Relaxed structures: C2/c MgGeO3(110) on R-3m Sb2Te3(0001)

3 cells of MgGeO3(110) on 6 of Sb2Te3(0001), with [1-1-2] along [1-210]; the film is strained by +0.1% and −4.5% in the plane and +2.0% along its normal. The learned potential PET-MAD placed the film on the substrate, for up to three pairs of terminations. DFT then relaxed up to 6 Å on each side of the interface, with the rest of the substrate held and the rest of the film rigid, and the same atoms of each slab alone.

The interface (36 Ge, 36 Mg, 108 O, 36 Sb and 54 Te atoms), relaxed in r2SCAN+rVV10:
270
Lattice="-8.5641 0 0 2.141 -11.1251 0 0 0 64" pbc="T T F"
Te -4.277 -7.417 6.965
Te 0.005 -7.417 6.965
Te -6.418 -3.708 6.965
Te -2.136 -3.708 6.965
Te -8.559 0 6.965
Te -4.277 0 6.965
Sb -4.278 -9.886 8.656
Sb 0.004 -9.886 8.656
Sb -6.419 -6.177 8.656
Sb -2.137 -6.177 8.656
Sb -4.278 -2.469 8.656
Sb 0.004 -2.469 8.656
Te -6.421 -8.651 10.628
Te -2.139 -8.651 10.628
Te -4.28 -4.942 10.628
Te 0.002 -4.942 10.628
Te -6.421 -1.234 10.628
Te -2.139 -1.234 10.628
Sb -4.282 -7.417 12.596
Sb 0 -7.417 12.596
Sb -6.423 -3.708 12.596
Sb -2.141 -3.708 12.596
Sb -4.282 0 12.596
Sb 0 0 12.596
Te -4.282 -9.889 14.297
Te 0 -9.889 14.297
Te -6.423 -6.181 14.297
Te -2.141 -6.181 14.297
Te -4.282 -2.472 14.297
Te 0 -2.472 14.297
Te -6.423 -8.653 17.326
Te -2.141 -8.653 17.326
Te -4.282 -4.944 17.326
Te 0 -4.944 17.326
Te -6.423 -1.236 17.326
Te -2.141 -1.236 17.326
Sb -4.282 -7.417 19.027
Sb 0 -7.417 19.027
Sb -6.423 -3.708 19.027
Sb -2.141 -3.708 19.027
Sb -4.282 0 19.027
Sb 0 0 19.027
Te -4.282 -9.889 21.001
Te 0 -9.889 21.001
Te -6.423 -6.181 21.001
Te -2.141 -6.181 21.001
Te -4.282 -2.472 21.001
Te 0 -2.472 21.001
Sb -6.423 -8.653 22.975
Sb -2.141 -8.653 22.975
Sb -4.282 -4.944 22.975
Sb 0 -4.944 22.975
Sb -6.423 -1.236 22.975
Sb -2.141 -1.236 22.975
Te -4.282 -7.417 24.676
Te 0 -7.417 24.676
Te -6.423 -3.708 24.676
Te -2.141 -3.708 24.676
Te -4.282 0 24.676
Te 0 0 24.676
Te -4.282 -9.889 27.705
Te 0 -9.889 27.705
Te -6.423 -6.181 27.705
Te -2.141 -6.181 27.705
Te -4.282 -2.472 27.705
Te 0 -2.472 27.705
Sb -6.423 -8.653 29.406
Sb -2.141 -8.653 29.406
Sb -4.282 -4.944 29.406
Sb 0 -4.944 29.406
Sb -6.423 -1.236 29.406
Sb -2.141 -1.236 29.406
Te 2.132 -11.087 31.383
Te -4.295 -7.433 31.39
Te -0.031 -7.419 31.38
Te -6.385 -3.689 31.374
Te -2.132 -3.72 31.391
Te -4.293 -0.004 31.417
Sb -2.134 -6.187 33.329
Sb -4.297 -9.883 33.439
Sb 0.063 -9.907 33.356
Sb -6.425 -6.199 33.364
Sb -4.355 -2.494 33.394
Sb 0.015 -2.489 33.351
Te -0.039 -4.9 35.007
Te -2.05 -1.238 35.049
Te -2.141 -8.675 35.093
Te -6.445 -8.586 35.089
Te -4.349 -4.994 35.078
Te -6.415 -1.266 35.106
O -5.622 -10.502 37.472
O -0.613 -6.761 37.474
O -4.199 -3.009 37.472
Mg -2.355 -7.315 38.04
Mg 1.207 -11.014 38.086
O -4.208 -8.014 38.145
Mg -5.902 -3.585 38.099
O 0.829 -4.303 38.171
O -2.778 -0.568 38.207
Ge -4.715 -9.603 38.586
Ge 0.291 -5.888 38.603
Ge -3.286 -2.163 38.614
O 0.459 -9.384 38.819
O -3.108 -5.691 38.809
O -6.682 -1.977 38.839
O -3.3 -10.584 39.2
O -6.858 -6.874 39.205
O -1.871 -3.168 39.193
Mg -1.294 -10.12 39.299
Mg -4.853 -6.439 39.287
Mg 0.138 -2.729 39.301
O -1.871 -8.244 39.77
O -5.416 -4.551 39.787
O -0.436 -0.843 39.783
Ge 1.321 -8.465 39.973
Ge -2.256 -4.761 39.963
Ge -5.821 -1.044 39.982
O -5.637 -9.288 40.161
O -0.64 -5.567 40.166
O -4.216 -1.871 40.185
O -0.579 -10.801 41.112
O -4.15 -7.097 41.108
O -7.712 -3.391 41.113
Ge -2.566 -7.929 41.297
Ge -6.129 -4.225 41.303
Ge -1.14 -0.515 41.303
O 0.611 -8.175 41.507
O -2.955 -4.469 41.502
O -6.529 -0.756 41.515
O -2.93 -9.547 41.981
O -6.5 -5.84 41.988
O -1.503 -2.134 41.987
Mg -4.934 -10.068 42.151
Mg 0.062 -6.361 42.15
Mg -3.506 -2.655 42.151
O 1.757 -10.758 42.585
Ge -1.576 -10.558 42.586
O -1.811 -7.051 42.581
Ge -5.143 -6.85 42.585
O -5.378 -3.343 42.587
Ge -0.147 -3.143 42.586
O -5.583 -8.413 43.052
O -0.587 -4.705 43.055
O -4.155 -0.996 43.054
Mg 1.125 -8.939 43.364
Mg -2.443 -5.231 43.364
Mg -6.012 -1.522 43.364
O -0.762 -9.635 43.791
O -4.33 -5.927 43.791
O -7.898 -2.219 43.791
O -4.563 -10.862 44.096
O 0.433 -7.153 44.096
O -3.136 -3.445 44.096
Mg -1.454 -7.848 44.523
Mg -5.022 -4.14 44.523
Mg -0.026 -0.431 44.523
O -3.313 -8.422 44.869
O -6.881 -4.714 44.869
O -1.886 -1.006 44.869
O 1.48 -9.732 45.284
O -2.088 -6.023 45.284
O -5.657 -2.315 45.284
Ge -3.782 -9.973 45.353
Ge -7.351 -6.265 45.353
Ge -2.355 -2.556 45.353
Mg -0.41 -10.432 45.686
Mg -3.979 -6.724 45.686
Mg -7.547 -3.015 45.686
O -2.402 -10.983 45.91
O -5.97 -7.275 45.91
O -0.974 -3.567 45.91
O -0.913 -8.576 46.356
O -4.482 -4.867 46.356
O -8.05 -1.159 46.356
Ge -6.356 -8.879 46.608
Ge -1.36 -5.171 46.608
Ge -4.928 -1.463 46.608
O -4.773 -9.723 46.846
O 0.223 -6.015 46.846
O -3.345 -2.307 46.846
O -3.262 -7.432 47.619
O -6.831 -3.724 47.619
O -1.835 -0.016 47.619
Ge -1.679 -8.277 47.856
Ge -5.248 -4.568 47.856
Ge -0.252 -0.86 47.856
O 1.442 -8.582 48.108
O -2.126 -4.874 48.108
O -5.694 -1.165 48.108
O -2.065 -9.88 48.557
O -5.633 -6.172 48.557
O -0.638 -2.464 48.557
Mg -4.056 -10.434 48.78
Mg 0.94 -6.726 48.78
Mg -2.628 -3.017 48.78
Ge -0.685 -10.893 49.111
Ge -4.253 -7.184 49.111
Ge -7.822 -3.476 49.111
O -0.95 -7.428 49.182
O -4.519 -3.719 49.182
O -8.087 -0.011 49.182
O -4.721 -8.735 49.597
O 0.275 -5.026 49.597
O -3.294 -1.318 49.597
Mg -6.58 -9.31 49.942
Mg -1.585 -5.602 49.942
Mg -5.153 -1.893 49.942
O 0.097 -10.006 50.369
O -3.471 -6.298 50.369
O -7.04 -2.589 50.369
O 1.291 -7.524 50.674
O -2.277 -3.816 50.674
O -5.846 -0.107 50.674
Mg -0.595 -8.219 51.101
Mg -4.163 -4.51 51.101
Mg -7.731 -0.802 51.101
O -2.454 -8.793 51.447
O -6.023 -5.085 51.447
O -1.027 -1.376 51.447
Ge -2.888 -10.351 51.903
O -6.231 -10.13 51.879
Ge -6.456 -6.643 51.903
O -1.236 -6.421 51.879
Ge -1.461 -2.934 51.903
O -4.804 -2.713 51.879
Mg 0.465 -10.826 52.324
Mg -3.103 -7.117 52.324
Mg -6.672 -3.409 52.324
O -5.098 -7.652 52.481
O -0.103 -3.944 52.481
O -3.671 -0.235 52.481
O -0.094 -9.015 52.964
O -3.663 -5.306 52.964
O -7.231 -1.598 52.964
Ge -5.469 -9.264 53.165
Ge -0.473 -5.556 53.165
Ge -4.042 -1.847 53.165
O -3.895 -10.108 53.368
O 1.101 -6.399 53.368
O -2.467 -2.691 53.368
O -2.406 -7.929 54.337
O -5.974 -4.221 54.337
O -0.978 -0.512 54.337
Ge -0.79 -8.738 54.509
Ge -4.358 -5.03 54.509
Ge -7.926 -1.322 54.509
O -6.183 -8.927 54.674
O -1.187 -5.219 54.674
O -4.756 -1.511 54.674
Mg -3.174 -10.743 55.184
Mg -6.742 -7.035 55.184
Mg -1.747 -3.327 55.184
O -1.167 -10.322 55.291
O -4.735 -6.614 55.291
O 0.26 -2.906 55.291
O 0.083 -7.804 55.642
O -3.485 -4.096 55.642
O -7.054 -0.387 55.642
Ge -3.326 -7.606 55.918
Ge -6.894 -3.898 55.918
Ge -1.899 -0.19 55.918
Mg -5.709 -9.903 56.334
O -3.882 -9.185 56.349
Mg -0.713 -6.194 56.334
O -7.45 -5.477 56.349
Mg -4.282 -2.486 56.334
O -2.454 -1.769 56.349
O 1.171 -10.438 57.015
O -2.397 -6.729 57.015
O -5.965 -3.021 57.015

The strained slab of C2/c MgGeO3(110) alone (36 Ge, 36 Mg and 108 O atoms), relaxed in r2SCAN+rVV10:
180
Lattice="-8.5641 0 0 2.141 -11.1251 0 0 0 33.6" pbc="T T F"
O -5.638 -10.481 7.015
O -0.642 -6.772 7.015
O -4.21 -3.064 7.015
Mg 1.235 -11.006 7.687
O -4.162 -8.02 7.688
Mg -2.333 -7.298 7.687
O -7.73 -4.312 7.688
Mg -5.902 -3.59 7.687
O -2.734 -0.603 7.687
Ge -4.714 -9.6 8.116
Ge 0.282 -5.892 8.116
Ge -3.286 -2.184 8.116
O 0.443 -9.4 8.397
O -3.125 -5.691 8.397
O -6.693 -1.983 8.397
O -3.298 -10.588 8.739
O -6.867 -6.88 8.739
O -1.871 -3.172 8.738
Mg -1.291 -10.167 8.859
Mg -4.86 -6.458 8.859
Mg 0.136 -2.75 8.859
O -1.858 -8.274 9.358
O -5.426 -4.566 9.358
O -0.43 -0.858 9.358
Ge 1.318 -8.463 9.526
Ge -2.25 -4.755 9.526
Ge -5.819 -1.046 9.526
O -5.629 -9.273 9.7
O -0.634 -5.565 9.7
O -4.203 -1.857 9.7
O -0.579 -10.814 10.676
O -4.148 -7.106 10.676
O -7.716 -3.398 10.676
Ge -2.567 -7.942 10.873
Ge -6.135 -4.234 10.873
Ge -1.14 -0.525 10.872
O 0.622 -8.176 11.067
O -2.946 -4.468 11.067
O -6.515 -0.759 11.067
O -2.933 -9.558 11.555
O -6.501 -5.849 11.555
O -1.505 -2.141 11.555
Mg -4.934 -10.076 11.706
Mg 0.062 -6.367 11.706
Mg -3.506 -2.659 11.706
O 1.76 -10.763 12.146
O -1.808 -7.054 12.146
O -5.376 -3.346 12.146
Ge -1.576 -10.567 12.151
Ge -5.144 -6.859 12.151
Ge -0.148 -3.15 12.151
O -5.58 -8.422 12.616
O -0.584 -4.714 12.616
O -4.153 -1.006 12.616
Mg 1.126 -8.943 12.925
Mg -2.442 -5.235 12.925
Mg -6.011 -1.526 12.925
O -0.76 -9.639 13.351
O -4.329 -5.931 13.351
O -7.897 -2.222 13.351
O -4.562 -10.866 13.656
O 0.434 -7.157 13.656
O -3.135 -3.449 13.656
Mg -1.452 -7.852 14.083
Mg -5.021 -4.143 14.083
Mg -0.025 -0.435 14.083
O -3.312 -8.426 14.429
O -6.88 -4.718 14.429
O -1.885 -1.009 14.429
O 1.481 -9.736 14.844
O -2.087 -6.027 14.844
O -5.656 -2.319 14.844
Ge -3.781 -9.977 14.914
Ge -7.35 -6.269 14.914
Ge -2.354 -2.56 14.914
Mg -0.41 -10.436 15.246
Mg -3.978 -6.727 15.246
Mg -7.546 -3.019 15.246
O -2.401 -10.987 15.47
O -5.969 -7.279 15.47
O -0.973 -3.571 15.47
O -0.912 -8.58 15.916
O -4.481 -4.871 15.916
O -8.049 -1.163 15.916
Ge -6.355 -8.883 16.169
Ge -1.359 -5.175 16.169
Ge -4.927 -1.466 16.169
O -4.772 -9.727 16.407
O 0.224 -6.019 16.407
O -3.344 -2.31 16.407
O -3.261 -7.436 17.179
O -6.83 -3.728 17.179
O -1.834 -0.02 17.179
Ge -1.678 -8.28 17.416
Ge -5.247 -4.572 17.416
Ge -0.251 -0.864 17.416
O 1.443 -8.586 17.669
O -2.125 -4.877 17.669
O -5.693 -1.169 17.669
O -2.064 -9.884 18.117
O -5.632 -6.176 18.117
O -0.637 -2.467 18.117
Mg -4.055 -10.438 18.34
Mg 0.941 -6.73 18.34
Mg -2.627 -3.021 18.34
Ge -0.684 -10.896 18.671
O -0.949 -7.431 18.742
Ge -4.252 -7.188 18.671
O -4.518 -3.723 18.742
Ge -7.821 -3.479 18.671
O -8.086 -0.015 18.742
O -4.72 -8.738 19.157
O 0.276 -5.03 19.157
O -3.293 -1.322 19.157
Mg -6.579 -9.314 19.502
Mg -1.584 -5.605 19.502
Mg -5.152 -1.897 19.502
O 0.098 -10.01 19.929
O -3.47 -6.302 19.929
O -7.038 -2.593 19.929
O 1.292 -7.528 20.234
O -2.276 -3.82 20.234
O -5.844 -0.111 20.234
Mg -0.594 -8.223 20.661
Mg -4.162 -4.514 20.661
Mg -7.731 -0.806 20.661
O -2.453 -8.797 21.007
O -6.022 -5.088 21.007
O -1.026 -1.38 21.007
O -6.23 -10.134 21.439
O -1.235 -6.425 21.439
O -4.803 -2.717 21.439
Ge -2.887 -10.355 21.463
Ge -6.455 -6.646 21.463
Ge -1.46 -2.938 21.463
Mg 0.466 -10.829 21.884
Mg -3.103 -7.121 21.884
Mg -6.671 -3.413 21.884
O -5.097 -7.656 22.041
O -0.102 -3.947 22.041
O -3.67 -0.239 22.041
O -0.093 -9.019 22.524
O -3.662 -5.31 22.524
O -7.23 -1.602 22.524
Ge -5.468 -9.268 22.726
Ge -0.472 -5.56 22.726
Ge -4.041 -1.851 22.726
O -3.894 -10.112 22.928
O 1.102 -6.403 22.928
O -2.466 -2.695 22.928
O -2.405 -7.933 23.897
O -5.973 -4.224 23.897
O -0.977 -0.516 23.897
Ge -0.789 -8.742 24.069
Ge -4.357 -5.034 24.069
Ge -7.926 -1.325 24.069
O -6.182 -8.931 24.234
O -1.186 -5.223 24.234
O -4.755 -1.514 24.234
Mg -3.173 -10.747 24.745
Mg -6.741 -7.039 24.745
Mg -1.746 -3.33 24.745
O -1.166 -10.326 24.851
O -4.734 -6.618 24.851
O 0.261 -2.909 24.851
O 0.084 -7.808 25.202
O -3.485 -4.099 25.202
O -7.053 -0.391 25.202
Ge -3.325 -7.61 25.479
Ge -6.893 -3.902 25.479
Ge -1.898 -0.194 25.479
Mg -5.708 -9.907 25.894
O -3.881 -9.189 25.909
Mg -0.712 -6.198 25.894
O -7.449 -5.481 25.909
Mg -4.281 -2.49 25.894
O -2.453 -1.772 25.909
O 1.172 -10.441 26.575
O -2.396 -6.733 26.575
O -5.964 -3.025 26.575
